Relaxed structures from a DFT study of interstitial H near the interface of Si3N4 on the polar faces of GaN

They can include metastable forms and reference structures, such as a clean host or a free molecule. Learned potentials proposed many of the starting structures, and made any amorphous part.

A periodic cell (Ga75H22N146Si50, charge -1), relaxed in r2SCAN:
293
Lattice="11.4786 0 0 -0.4415 11.4701 0 -0.2932 -0.2245 23.9293" pbc="T T T"
H 7.208 10.331 0.031
N 10.155 1.245 0.449
N 0.014 6.642 0.565
N 9.171 4.416 0.697
N 1.681 0.446 0.846
N 6.988 1.98 0.806
N 6.118 4.997 0.763
N 2.16 8.871 0.832
N 10.531 9.647 0.782
N 4.304 11.121 0.808
N 3.831 2.737 0.855
N 0.746 3.582 0.857
N 3.044 5.791 0.872
N 8.292 7.368 0.93
N 5.253 8.095 0.892
N 7.409 10.42 1.017
Ga 8.734 2.51 1.253
Ga 9.225 10.986 1.312
Ga 0.393 1.69 1.362
Ga 5.686 3.188 1.41
Ga 10.934 4.89 1.432
Ga 4.741 6.276 1.411
Ga 1.771 7.044 1.366
Ga 10.121 7.853 1.353
Ga 0.834 10.195 1.383
Ga 6.527 0.292 1.465
Ga 3.365 0.922 1.462
Ga 2.569 4.101 1.473
Ga 7.832 5.573 1.459
Ga 3.909 9.358 1.489
Ga 6.988 8.629 1.555
N 0.347 1.745 3.34
N 8.79 2.508 3.273
N 10.956 4.837 3.349
N 10.096 7.853 3.313
N 9.213 10.943 3.295
N 6.528 0.204 3.412
N 3.465 0.955 3.41
N 5.648 3.265 3.371
N 2.561 4.008 3.413
N 7.866 5.554 3.379
N 4.807 6.322 3.382
N 1.683 7.095 3.352
N 3.902 9.371 3.409
N 0.806 10.128 3.358
N 6.994 8.619 3.46
Ga 1.673 0.455 3.989
Ga 10.084 1.239 3.995
Ga 7.007 2.003 3.966
Ga 3.894 2.74 4.03
Ga 0.793 3.512 4
Ga 9.2 4.27 3.985
Ga 6.094 5.034 4.019
Ga 3.016 5.812 3.981
Ga -0.062 6.607 4.018
Ga 8.341 7.339 4.015
Ga 2.114 8.867 4.018
Ga 10.522 9.652 3.974
Ga 7.451 10.432 4.007
Ga 5.221 8.089 4.053
Ga 4.337 11.163 4.056
N 7.002 1.984 5.933
N 9.206 4.268 5.933
N 3.015 5.8 5.942
N 10.52 9.644 5.93
N 1.681 0.453 5.958
N 10.086 1.218 5.957
N 3.897 2.739 5.977
N 0.802 3.504 5.952
N 6.11 5.027 5.957
N -0.076 6.577 5.961
N 8.335 7.338 5.952
N 5.222 8.092 5.985
N 2.123 8.871 5.963
N 7.45 10.411 5.956
N 4.338 11.157 5.996
Ga 6.556 0.204 6.601
Ga 3.44 0.961 6.622
Ga 0.373 1.725 6.627
Ga 8.757 2.486 6.592
Ga 5.667 3.239 6.596
Ga 2.569 4.017 6.599
Ga 10.971 4.779 6.589
Ga 7.877 5.547 6.565
Ga 4.779 6.293 6.592
Ga 1.705 7.08 6.587
Ga 10.094 7.874 6.599
Ga 7 8.621 6.574
Ga 3.889 9.368 6.606
Ga 0.8 10.146 6.616
Ga 9.21 10.905 6.616
N 8.755 2.481 8.541
N 5.663 3.223 8.542
N 10.983 4.768 8.534
N 7.876 5.55 8.498
N 4.787 6.271 8.53
N 1.709 7.071 8.522
N 10.099 7.893 8.542
N 6.999 8.617 8.511
N 3.891 9.346 8.537
N 6.547 0.183 8.557
N 3.441 0.954 8.571
N 0.384 1.713 8.594
N 2.571 4.001 8.552
N 0.808 10.134 8.577
N 9.21 10.894 8.573
Ga 9.198 4.285 9.136
Ga -0.069 6.581 9.121
Ga 8.328 7.338 9.126
Ga 5.236 8.066 9.121
Ga 10.084 1.21 9.201
Ga 6.989 1.966 9.195
Ga 3.893 2.735 9.222
Ga 0.828 3.498 9.246
Ga 6.125 5.003 9.161
Ga 3.012 5.784 9.186
Ga 2.129 8.846 9.205
Ga 7.439 10.383 9.198
Ga 4.317 11.13 9.175
Ga 1.702 0.422 9.282
Ga 10.544 9.662 9.292
N -0.089 6.599 11.027
N 8.337 7.348 11.036
N 5.258 8.021 11.037
N 10.065 1.214 11.138
N 9.19 4.312 11.057
N 6.14 4.963 11.105
N 3.008 5.779 11.12
N 2.147 8.807 11.141
N 4.282 11.082 11.102
N 1.712 0.393 11.247
N 6.992 1.944 11.158
N 3.893 2.736 11.17
N 0.825 3.501 11.24
N 7.424 10.375 11.165
N 10.556 9.712 11.317
Ga 6.47 0.142 11.729
Ga 8.776 2.535 11.707
Ga 10.953 4.84 11.66
Ga 7.865 5.597 11.736
Ga 4.797 6.242 11.697
Ga 10.083 7.869 11.736
Ga 6.992 8.56 11.711
Ga 3.942 9.259 11.711
Ga 5.662 3.199 11.783
Ga 1.651 7.02 11.753
Ga 3.477 0.937 11.87
Ga 0.358 1.676 11.852
Ga 2.604 4.039 11.925
Ga 9.131 10.968 11.876
Ga 0.947 10.065 12.029
H 3.663 1.074 13.435
H 0.239 1.455 13.389
N 6.118 0.036 13.568
N 8.984 2.898 13.555
N 10.787 5.155 13.592
N 5.029 6.095 13.58
N 1.35 7.067 13.633
N 9.975 7.777 13.626
N 6.985 8.251 13.593
N 4.095 8.679 13.621
N 8.081 5.724 13.657
N 2.95 4.27 13.79
N 9.046 -0.05 13.945
N 5.593 3.132 13.876
N 1.61 9.725 13.923
H -0.012 4.494 14.003
H 6.563 3.408 14.079
Si 9.161 4.522 14.097
H 4.223 9.605 14.054
Si 8.385 7.384 14.165
Si 5.477 7.609 14.21
Si -0.227 6.803 14.251
Si 4.551 4.662 14.352
Si 2.435 8.189 14.374
H 0.461 2.577 14.45
H 9.335 10.899 14.482
Si 5.658 1.36 14.627
Si 6.973 11.162 14.629
Si 8.888 1.672 14.731
N 0.569 3.322 15.142
N 7.307 1.364 15.311
Si 2.173 3.882 15.26
Si 0.998 10.442 15.287
N 1.6 0.668 15.545
N 10.749 10.533 15.679
N 3.403 2.755 15.831
N 9.227 4.238 15.759
N 4.688 0.493 15.938
N 10.16 1.746 15.925
N 2.944 7.652 15.852
N 5.673 7.676 15.919
N 8.452 7.839 15.869
N 6.606 10.175 15.942
N -0.409 6.763 16.009
N 4.705 4.866 16.074
Si 10.655 3.386 16.191
Si -0.04 0.687 16.277
Si 3.038 1.209 16.301
H 9.059 5.017 16.383
N 1.896 5.18 16.397
Si 7.016 8.57 16.459
Si 4.239 7.947 16.822
Si 9.79 7.559 16.903
N 1.346 9.712 16.869
Si 5.285 10.865 16.914
Si 4.524 3.404 17.002
H 6.396 2.091 17.093
Si 3.413 5.499 17.119
Si 0.488 5.743 17.155
Si -0.278 10.064 17.292
N 4.224 9.567 17.46
N 11.071 4.189 17.623
N 5.671 2.394 17.748
N 2.446 1.532 17.887
H 6.798 6.035 17.852
N -0.068 0.209 18.012
N 10.28 8.878 17.969
N 9.388 6.405 18.096
N 4.011 6.748 18.105
Si 2.585 9.719 18.056
N 6.832 0.123 18.194
N 3.494 4.1 18.196
N 7.08 8.774 18.172
H 1.808 0.843 18.264
H 8.807 2.094 18.557
N 0.603 6.741 18.608
H 2.603 11.047 18.596
Si 7.917 5.975 18.807
Si 2.658 2.838 18.936
Si 7.363 10.363 18.896
N 9.68 2.174 19.075
Si 10.064 3.873 19.053
Si 5.896 1.289 19.172
N 8.349 4.405 19.35
Si 10.398 0.654 19.399
Si 10.558 6.505 19.376
N 2.098 8.871 19.531
N 8.977 10.672 19.511
Si 6.487 8.129 19.725
Si 10.103 9.292 19.666
Si 4.246 6.289 19.795
N 4.986 -0.056 20.013
N 1.308 3.065 20.01
Si 1.591 7.273 19.974
N 3.816 2.313 20.087
N 10.909 4.971 20.093
N 5.424 4.914 20.177
N 2.55 5.869 20.316
N 7.488 6.861 20.256
N 9.893 7.761 20.331
N 4.882 7.938 20.296
N 6.637 9.756 20.34
N 6.389 2.477 20.398
Si 7.104 4.038 20.448
N 2.131 0.339 20.605
Si 1.112 4.682 20.641
N -0.072 9.902 20.69
Si 1.683 10.085 20.736
Si 3.77 0.772 20.818
Si 4.883 3.385 20.757
Si 4.781 9.739 20.857
N 10.983 0.968 21.136
Si 1.126 1.632 21.083
H -0.452 10.726 21.169
Si 8.683 7.373 21.477
N 0.679 7.372 21.603
H 0.134 8.234 21.551
N 3.14 9.899 21.784
Si 7.268 10.101 21.93
N 8.367 0.294 22.154
N 7.351 4.309 22.188
N 8.207 8.749 22.337
N 4.492 3.667 22.415
N 0.752 4.849 22.35
N 9.527 6.033 22.386
N 5.546 10.168 22.445
H 7.562 0.832 22.498
N 4.096 0.982 22.494
Si 9.801 1.274 22.492
N 10.109 3.047 22.537
N 1.666 2.328 22.572
H 5.493 6.147 22.571
Si -0.187 6.251 22.67
Si 8.954 4.406 22.848
Si 5.772 4.744 22.938
Si 4.066 10.868 22.99
Si 3.419 2.435 23.063
Si 0.367 3.372 23.064
H 1.931 8.644 23.739
H 10.162 9.401 23.69
H 7.95 7.299 23.848
H 4.997 7.926 23.802

A periodic cell (Ga75H22N146Si50, charge -1), relaxed in r2SCAN:
293
Lattice="11.4786 0 0 -0.4415 11.4701 0 -0.2932 -0.2245 23.9293" pbc="T T T"
H 7.249 10.271 0.011
N 10.155 1.204 0.472
N 0.027 6.587 0.553
N 9.171 4.385 0.673
N 6.134 4.97 0.741
N 4.305 11.075 0.75
N 1.682 0.412 0.844
N 6.992 1.952 0.797
N 3.834 2.705 0.811
N 0.751 3.533 0.85
N 2.161 8.834 0.814
N 10.535 9.611 0.777
N 3.045 5.753 0.868
N 8.3 7.34 0.922
N 5.258 8.063 0.873
N 7.413 10.383 1.001
Ga 8.738 2.483 1.242
Ga 1.775 7.009 1.35
Ga 10.135 7.811 1.333
Ga 9.227 10.947 1.315
Ga 6.523 0.255 1.423
Ga 3.378 0.891 1.417
Ga 0.397 1.651 1.368
Ga 5.685 3.164 1.376
Ga 10.939 4.852 1.41
Ga 7.841 5.543 1.444
Ga 4.747 6.242 1.382
Ga 0.84 10.159 1.37
Ga 2.577 4.06 1.45
Ga 6.991 8.596 1.542
Ga 3.912 9.327 1.461
N 0.355 1.724 3.343
N 8.795 2.492 3.267
N 5.652 3.251 3.349
N 10.963 4.816 3.336
N 1.691 7.077 3.344
N 10.105 7.832 3.302
N 9.218 10.921 3.296
N 6.532 0.184 3.385
N 3.476 0.937 3.382
N 2.568 3.987 3.399
N 7.873 5.537 3.37
N 4.814 6.305 3.364
N 3.908 9.353 3.389
N 0.814 10.108 3.351
N 6.999 8.599 3.45
Ga 7.009 1.986 3.938
Ga 1.687 0.436 3.971
Ga 10.088 1.223 3.984
Ga 3.902 2.721 4.01
Ga 0.802 3.497 3.989
Ga 9.208 4.256 3.974
Ga 6.099 5.019 4.002
Ga 3.024 5.793 3.962
Ga -0.053 6.588 4.004
Ga 8.35 7.323 4.002
Ga 5.225 8.071 4.038
Ga 2.123 8.849 4.005
Ga 10.531 9.632 3.964
Ga 7.452 10.415 3.992
Ga 4.343 11.146 4.034
N 1.692 0.45 5.949
N 7.008 1.983 5.917
N 0.812 3.505 5.947
N 9.216 4.27 5.928
N 6.116 5.028 5.949
N 3.025 5.798 5.934
N 8.345 7.339 5.947
N 10.532 9.641 5.926
N 7.455 10.408 5.947
N 10.094 1.217 5.95
N 3.905 2.737 5.965
N -0.063 6.576 5.954
N 5.228 8.089 5.976
N 2.134 8.869 5.958
N 4.345 11.153 5.983
Ga 6.561 0.205 6.584
Ga 3.45 0.961 6.609
Ga 0.384 1.725 6.611
Ga 8.763 2.487 6.574
Ga 5.675 3.24 6.58
Ga 2.581 4.019 6.589
Ga 10.983 4.783 6.581
Ga 7.884 5.549 6.553
Ga 4.786 6.294 6.587
Ga 1.718 7.079 6.581
Ga 10.107 7.872 6.589
Ga 7.005 8.619 6.564
Ga 3.898 9.366 6.599
Ga 0.813 10.144 6.608
Ga 9.218 10.904 6.598
N 6.553 0.198 8.548
N 8.764 2.499 8.528
N 5.671 3.241 8.533
N 11.001 4.791 8.534
N 7.884 5.568 8.492
N 4.794 6.289 8.536
N 1.727 7.088 8.525
N 10.118 7.904 8.539
N 7.003 8.629 8.509
N 3.9 9.357 8.539
N 3.452 0.969 8.566
N 0.396 1.73 8.585
N 2.585 4.021 8.55
N 0.823 10.147 8.58
N 9.221 10.909 8.559
Ga 9.213 4.305 9.117
Ga -0.044 6.603 9.13
Ga 8.343 7.357 9.111
Ga 5.241 8.082 9.134
Ga 10.093 1.229 9.183
Ga 6.997 1.984 9.178
Ga 3.903 2.753 9.214
Ga 0.842 3.516 9.236
Ga 6.133 5.02 9.153
Ga 3.022 5.801 9.198
Ga 2.142 8.859 9.214
Ga 7.448 10.401 9.177
Ga 4.324 11.143 9.166
Ga 1.712 0.442 9.272
Ga 10.553 9.68 9.276
N 9.211 4.353 11.039
N -0.043 6.642 11.047
N 8.362 7.387 11.024
N 10.072 1.251 11.12
N 7 1.976 11.145
N 6.151 4.994 11.106
N 3.019 5.808 11.144
N 5.259 8.051 11.069
N 7.436 10.406 11.144
N 4.285 11.101 11.1
N 1.722 0.432 11.247
N 3.904 2.766 11.169
N 0.841 3.534 11.233
N 2.158 8.838 11.169
N 10.564 9.749 11.307
Ga 10.975 4.877 11.649
Ga 6.481 0.171 11.703
Ga 8.785 2.575 11.682
Ga 7.884 5.635 11.707
Ga 4.809 6.259 11.718
Ga 10.111 7.902 11.731
Ga 7.014 8.596 11.692
Ga 3.945 9.29 11.745
Ga 0.36 1.717 11.843
Ga 5.674 3.229 11.781
Ga 1.688 7.059 11.818
Ga 3.491 0.969 11.86
Ga 2.616 4.061 11.937
Ga 9.136 11.009 11.859
Ga 0.942 10.11 12.006
H 3.714 1.117 13.431
H 0.22 1.524 13.378
N 6.112 0.037 13.533
N 8.97 2.966 13.527
N 10.815 5.213 13.578
N 8.103 5.793 13.618
N 5.033 6.118 13.617
N 10.03 7.825 13.627
N 7.013 8.296 13.577
N 1.425 7.139 13.738
N 4.084 8.7 13.729
N 2.957 4.305 13.81
N 9.044 0.007 13.91
N 5.581 3.156 13.875
N 1.583 9.828 13.939
H 0 4.539 13.999
H 6.552 3.411 14.095
Si 9.17 4.587 14.062
Si 8.431 7.436 14.144
H 4.284 9.638 14.114
Si 5.526 7.632 14.194
Si -0.188 6.842 14.283
Si 4.556 4.674 14.389
H 0.484 2.666 14.454
Si 2.407 8.351 14.478
H 9.336 10.979 14.468
Si 5.625 1.361 14.584
Si 6.975 11.204 14.594
Si 8.86 1.732 14.692
N 0.563 3.422 15.139
Si 0.914 10.61 15.238
N 7.282 1.401 15.26
Si 2.179 3.942 15.285
N 1.532 0.82 15.486
N 9.21 4.332 15.725
N 10.689 10.646 15.672
N 8.508 7.883 15.844
N 4.672 0.49 15.885
N 10.118 1.84 15.882
N 3.343 2.757 15.86
N 5.739 7.689 15.895
N 6.611 10.209 15.898
N -0.358 6.788 16.036
N 4.683 4.842 16.124
Si 10.625 3.465 16.151
N 2.833 8.057 16.152
Si -0.086 0.807 16.276
Si 3.023 1.188 16.282
H 9.058 5.123 16.336
N 1.95 5.275 16.422
Si 7.087 8.635 16.422
Si 9.835 7.592 16.907
Si 4.407 7.952 16.882
N 1.328 10.045 16.863
Si 5.294 10.894 16.9
H 6.383 2.125 17.047
Si 4.469 3.358 17.024
Si 0.505 5.738 17.211
Si 3.438 5.433 17.263
Si -0.32 10.204 17.297
N 4.277 9.608 17.495
N 11.036 4.188 17.61
Si 2.532 9.178 17.611
N 5.648 2.378 17.711
H 6.806 6.213 17.773
N 2.616 1.347 17.938
N 10.381 8.901 17.944
N -0.113 0.329 17.989
N 6.896 0.182 18.138
N 9.411 6.436 18.083
N 4.13 6.744 18.082
N 7.207 8.866 18.116
N 3.405 4.009 18.241
H 2.099 0.582 18.347
H 8.63 1.976 18.714
Si 7.899 6.02 18.737
N 0.653 6.627 18.713
Si 7.463 10.455 18.843
Si 9.852 3.845 18.937
Si 2.513 2.729 18.966
Si 5.929 1.302 19.122
N 9.555 2.154 19.099
N 8.166 4.38 19.14
N 2.088 8.867 19.294
Si 10.412 0.703 19.428
Si 10.564 6.463 19.404
N 9.064 10.683 19.475
Si 10.169 9.28 19.646
Si 6.659 8.257 19.674
N 4.972 0.013 19.909
N 0.972 2.709 19.873
H 1.801 4.942 19.943
Si 4.428 6.509 19.854
N 10.591 4.868 20.078
Si 1.745 7.228 20.069
N 3.597 2.408 20.241
N 5.46 4.976 20.15
N 7.529 6.893 20.206
N 5.067 8.113 20.151
N 6.269 2.515 20.335
N 9.913 7.758 20.316
N 6.738 9.892 20.284
Si 7.023 4.064 20.367
N 2.158 0.264 20.521
Si 0.669 4.31 20.543
N 3.007 6.36 20.618
N 0.01 9.84 20.632
Si 1.758 10.025 20.565
Si 4.779 3.479 20.707
Si 4.843 9.8 20.75
Si 3.761 0.795 20.781
Si 1.086 1.461 21.09
N 10.952 0.835 21.207
H -0.374 10.614 21.185
Si 8.703 7.375 21.466
H 0.128 8.171 21.541
N 0.664 7.309 21.604
N 3.195 9.858 21.642
Si 7.286 10.13 21.906
N 7.361 4.285 22.121
N 8.344 0.307 22.178
N 0.63 4.729 22.266
N 8.206 8.758 22.305
N 4.498 3.674 22.404
N 9.513 6.03 22.392
N 5.565 10.183 22.372
H 7.537 0.834 22.531
N 4.086 0.942 22.461
Si 9.785 1.222 22.522
N 1.649 2.258 22.532
N 10.083 2.976 22.54
H 5.539 6.141 22.565
Si -0.185 6.191 22.644
Si 8.949 4.374 22.81
Si 5.793 4.726 22.906
Si 4.066 10.82 22.915
Si 3.421 2.416 23.005
Si 0.344 3.284 23.06
H 1.919 8.593 23.72
H 10.167 9.374 23.685
H 7.959 7.256 23.838
H 5 7.888 23.781

A periodic cell (Ga75H22N146Si50, charge +1), relaxed in HSE06:
293
Lattice="11.4786 0 0 -0.4415 11.4701 0 -0.2932 -0.2245 23.9293" pbc="T T T"
H 7.217 10.255 0.007
N 10.156 1.199 0.439
N 9.157 4.35 0.704
N 4.287 11.048 0.74
N 1.669 0.385 0.85
N 6.973 1.928 0.801
N 3.837 2.686 0.83
N 0.752 3.523 0.849
N 6.115 4.952 0.771
N -0.054 6.503 0.755
N 10.517 9.578 0.828
N 3.02 5.753 0.893
N 8.282 7.321 0.948
N 5.241 8.046 0.899
N 2.131 8.809 0.919
N 7.4 10.364 0.993
Ga 8.715 2.451 1.26
Ga 9.216 10.93 1.317
Ga 6.513 0.233 1.441
Ga 3.359 0.864 1.44
Ga 0.397 1.639 1.365
Ga 5.682 3.137 1.421
Ga 4.722 6.234 1.429
Ga 10.095 7.801 1.443
Ga 0.814 10.145 1.427
Ga 2.57 4.05 1.48
Ga 10.911 4.772 1.507
Ga 7.829 5.525 1.481
Ga 1.744 6.986 1.454
Ga 3.889 9.307 1.492
Ga 6.974 8.582 1.566
N 0.338 1.71 3.34
N 8.774 2.472 3.273
N 9.196 10.91 3.297
N 6.511 0.166 3.391
N 3.458 0.919 3.392
N 5.637 3.233 3.371
N 2.551 3.969 3.417
N 10.939 4.775 3.405
N 7.856 5.519 3.395
N 4.793 6.288 3.392
N 1.668 7.052 3.413
N 10.076 7.818 3.376
N 3.889 9.339 3.413
N 0.788 10.098 3.392
N 6.979 8.585 3.466
Ga 1.666 0.425 3.991
Ga 10.072 1.207 3.993
Ga 6.991 1.963 3.958
Ga 3.885 2.702 4.028
Ga 0.789 3.467 4.024
Ga 9.178 4.227 4.013
Ga 6.08 5.002 4.028
Ga 3.008 5.77 4.006
Ga 8.317 7.306 4.043
Ga 2.102 8.838 4.036
Ga 10.504 9.627 4.001
Ga 7.433 10.401 4.006
Ga -0.081 6.56 4.051
Ga 5.205 8.059 4.06
Ga 4.324 11.13 4.053
N 6.986 1.966 5.927
N 1.67 0.441 5.96
N 10.072 1.205 5.955
N 3.885 2.722 5.976
N 0.792 3.487 5.97
N 9.187 4.252 5.955
N 6.093 5.013 5.965
N 3.004 5.781 5.962
N -0.091 6.56 5.989
N 8.314 7.324 5.975
N 5.204 8.076 5.992
N 2.111 8.857 5.98
N 10.504 9.632 5.952
N 7.431 10.396 5.955
N 4.323 11.141 5.994
Ga 6.538 0.19 6.594
Ga 3.428 0.947 6.615
Ga 0.359 1.709 6.623
Ga 8.739 2.469 6.588
Ga 5.654 3.224 6.588
Ga 2.561 4 6.604
Ga 10.957 4.764 6.598
Ga 7.858 5.533 6.573
Ga 4.765 6.282 6.601
Ga 1.692 7.066 6.593
Ga 10.077 7.861 6.605
Ga 6.978 8.61 6.577
Ga 3.876 9.354 6.608
Ga 0.789 10.136 6.617
Ga 9.19 10.897 6.609
N 8.736 2.487 8.537
N 5.649 3.229 8.54
N 10.97 4.779 8.547
N 7.856 5.557 8.507
N 4.77 6.281 8.546
N 1.698 7.078 8.532
N 6.974 8.622 8.518
N 3.876 9.349 8.547
N 6.528 0.188 8.556
N 3.428 0.958 8.568
N 0.368 1.718 8.592
N 2.56 4.008 8.559
N 10.084 7.896 8.551
N 0.797 10.143 8.585
N 9.189 10.904 8.566
Ga 9.182 4.291 9.119
Ga -0.076 6.594 9.123
Ga 8.308 7.349 9.112
Ga 5.215 8.074 9.132
Ga 10.065 1.221 9.183
Ga 6.972 1.972 9.18
Ga 3.881 2.74 9.203
Ga 0.814 3.504 9.228
Ga 6.105 5.009 9.153
Ga 2.995 5.793 9.186
Ga 2.115 8.853 9.198
Ga 7.421 10.39 9.18
Ga 4.3 11.135 9.162
Ga 1.689 0.439 9.266
Ga 10.524 9.675 9.262
N 9.175 4.342 11.043
N -0.083 6.639 11.042
N 8.316 7.38 11.028
N 10.044 1.248 11.121
N 6.118 4.986 11.106
N 2.988 5.806 11.132
N 5.229 8.045 11.071
N 4.261 11.095 11.1
N 1.703 0.439 11.246
N 6.974 1.964 11.151
N 3.883 2.755 11.159
N 0.811 3.53 11.225
N 2.128 8.838 11.154
N 7.409 10.394 11.152
N 10.533 9.749 11.29
Ga 10.941 4.868 11.62
Ga 6.458 0.159 11.695
Ga 8.755 2.567 11.681
Ga 7.851 5.625 11.697
Ga 4.777 6.254 11.695
Ga 10.064 7.906 11.696
Ga 6.976 8.59 11.696
Ga 3.913 9.285 11.712
Ga 3.476 0.966 11.843
Ga 0.332 1.716 11.826
Ga 5.649 3.221 11.759
Ga 1.656 7.059 11.777
Ga 9.111 11.006 11.836
Ga 2.591 4.053 11.885
Ga 0.904 10.116 11.952
H 3.772 1.139 13.435
H 0.174 1.52 13.37
N 6.087 0.013 13.531
N 8.929 2.964 13.535
N 10.773 5.215 13.548
N 8.059 5.783 13.616
N 4.989 6.108 13.601
N 9.961 7.84 13.594
N 6.956 8.286 13.599
N 1.374 7.17 13.7
N 4.041 8.696 13.718
N 2.948 4.266 13.762
N 9.013 0.019 13.907
N 5.567 3.149 13.872
N 1.541 9.869 13.895
H -0.037 4.56 13.974
H 6.539 3.4 14.081
Si 9.136 4.587 14.051
Si 8.379 7.419 14.127
H 4.259 9.636 14.08
Si -0.249 6.856 14.194
Si 5.469 7.613 14.182
Si 4.538 4.652 14.347
H 0.396 2.68 14.405
Si 2.348 8.395 14.409
Si 5.587 1.351 14.548
H 9.31 10.998 14.459
Si 6.954 11.191 14.58
Si 8.818 1.725 14.686
N 0.52 3.412 15.11
Si 2.155 3.889 15.204
Si 0.869 10.686 15.162
N 7.241 1.379 15.262
N 1.503 0.887 15.453
N 10.657 10.695 15.634
N 9.185 4.345 15.722
N 3.374 2.782 15.838
N 8.459 7.848 15.846
N 4.659 0.509 15.892
N 10.067 1.851 15.898
N -0.425 6.777 15.931
N 5.67 7.643 15.921
N 6.612 10.185 15.894
Si 10.582 3.466 16.136
N 4.691 4.883 16.102
N 2.772 8.152 16.111
Si -0.11 0.849 16.255
Si 3.006 1.22 16.258
H 9.031 5.14 16.322
N 1.933 5.254 16.296
Si 7.037 8.598 16.419
Si 4.323 8.007 16.826
N 1.294 10.166 16.794
Si 9.823 7.595 16.855
Si 5.334 10.934 16.868
H 6.421 2.105 17.031
Si 4.533 3.372 16.982
Si 0.457 5.71 17.007
Si 3.382 5.381 17.146
Si -0.355 10.236 17.244
Si 2.563 9.38 17.441
N 4.291 9.65 17.436
N 11.076 4.207 17.571
N 5.699 2.388 17.701
N 2.55 1.418 17.901
H 6.908 6.074 17.866
N 10.379 8.912 17.902
N -0.139 0.336 17.973
N 6.9 0.153 18.147
N 9.499 6.461 18.089
N 3.742 6.791 18.128
N 7.124 8.791 18.128
N 3.487 4.05 18.2
H 1.976 0.692 18.3
N 0.718 6.718 18.387
H 8.831 2.183 18.659
Si 8.04 6.014 18.814
Si 2.68 2.767 18.947
Si 7.42 10.383 18.852
Si 5.938 1.301 19.119
N 9.72 2.235 19.148
Si 10.142 3.917 19.058
Si 2.179 7.21 19.069
N 2.204 8.939 19.118
Si 10.728 6.569 19.317
Si 10.41 0.69 19.424
N 8.434 4.447 19.363
N 9.039 10.657 19.481
Si 10.197 9.289 19.618
Si 6.59 8.139 19.695
N 5.026 -0.051 19.912
N 1.358 3.1 20.022
N -0.448 5.054 20.039
Si 4.361 6.26 19.954
N 3.884 2.295 20.058
N 5.467 4.909 20.169
N 7.615 6.906 20.239
N 4.977 7.899 20.217
N 6.451 2.49 20.339
N 2.571 6.021 20.298
N 10.088 7.755 20.35
N 6.684 9.77 20.29
Si 7.187 4.033 20.448
N 2.181 0.336 20.462
N 0.075 9.872 20.53
Si 1.793 10.059 20.465
Si 4.947 3.35 20.747
Si 1.151 4.75 20.681
Si 3.812 0.74 20.759
Si 4.849 9.777 20.76
N 11.039 0.923 21.136
Si 1.17 1.611 21.057
H -0.266 10.674 21.076
Si 8.805 7.384 21.469
N 3.193 9.863 21.568
H 0.192 8.317 21.837
Si 7.32 10.103 21.895
H 1.539 7.343 22.028
N 8.398 0.29 22.118
N 7.374 4.284 22.18
N 8.295 8.774 22.272
N 4.091 0.921 22.44
N 4.535 3.616 22.393
N 0.755 4.877 22.386
N 9.535 6.012 22.43
N 0.61 7.562 22.365
N 5.567 10.146 22.366
H 7.594 0.829 22.454
Si 9.837 1.244 22.511
N 1.698 2.31 22.544
N 10.141 3.025 22.522
H 5.5 6.087 22.566
Si 8.969 4.365 22.873
Si -0.255 6.208 22.918
Si 4.072 10.805 22.923
Si 3.443 2.383 23.043
Si 5.797 4.691 22.961
Si 0.392 3.354 23.06
H 10.168 9.313 23.739
H 4.988 7.869 23.812
H 1.782 8.539 23.831
H 7.975 7.223 23.866
